Relaxed point defects in Hf2GaN (P63/mmc)

Each is one defect in a periodic cell, named by the atoms that it adds and removes. Nearby atoms may have rearranged, and its site needn't be the most stable one. Unless it was free, the lattice is the bulk crystal's, which may come from another functional.

One N vacancy (Ga18Hf36N17), relaxed in r2SCAN:
71
Lattice="-9.6138 0 0 4.8069 -8.3258 0 0 0 13.8295" pbc="T T T"
N -3.188 -5.522 0
N 3.188 -5.522 0
N -4.807 -2.775 0.011
N -1.619 -2.804 0
N 1.619 -2.804 0
N -6.376 0 0
N -3.238 0 0
Hf -4.807 -4.65 1.244
Hf -6.43 -1.838 1.244
Hf -3.183 -1.838 1.244
Hf -3.193 -7.394 1.262
Hf 0 -7.4 1.269
Hf 3.193 -7.394 1.262
Hf -1.602 -4.626 1.269
Hf 1.602 -4.626 1.269
Hf 0 -1.863 1.262
Ga -4.807 -6.484 3.466
Ga -1.642 -6.499 3.451
Ga 1.642 -6.499 3.451
Ga -6.384 -3.686 3.454
Ga -3.23 -3.686 3.454
Ga 0 -3.654 3.451
Ga -4.807 -0.954 3.454
Ga -8.018 -0.921 3.466
Ga -1.595 -0.921 3.466
Hf 0 -7.406 5.636
Hf -1.607 -4.623 5.636
Hf 1.607 -4.623 5.636
Hf -3.205 -7.401 5.653
Hf 3.205 -7.401 5.653
Hf -4.807 -4.622 5.666
Hf -6.406 -1.852 5.666
Hf -3.208 -1.852 5.666
Hf 0 -1.849 5.653
N 0 -5.551 6.894
N -3.202 -5.546 6.915
N 3.202 -5.546 6.915
N -4.807 -2.775 6.936
N -1.605 -2.78 6.915
N 1.605 -2.78 6.915
N -6.404 0 6.915
N -3.21 0 6.915
N 0 0 6.915
Hf -4.807 -6.476 8.176
Hf -1.599 -6.474 8.163
Hf 1.599 -6.474 8.163
Hf -6.413 -3.703 8.193
Hf -3.2 -3.703 8.193
Hf 0 -3.704 8.163
Hf -8.012 -0.925 8.176
Hf -4.807 -0.92 8.193
Hf -1.602 -0.925 8.176
Ga -3.212 -7.405 10.364
Ga 0 -7.371 10.376
Ga 3.212 -7.405 10.364
Ga -4.807 -4.672 10.379
Ga -1.577 -4.64 10.376
Ga 1.577 -4.64 10.376
Ga -6.449 -1.827 10.379
Ga -3.165 -1.827 10.379
Ga 0 -1.842 10.364
Hf -4.807 -6.462 12.568
Hf -1.623 -6.488 12.585
Hf 1.623 -6.488 12.585
Hf -6.408 -3.7 12.56
Hf -3.205 -3.7 12.56
Hf 0 -3.676 12.585
Hf -8 -0.932 12.568
Hf -4.807 -0.926 12.56
Hf -1.614 -0.932 12.568
N 0 -5.551 13.818
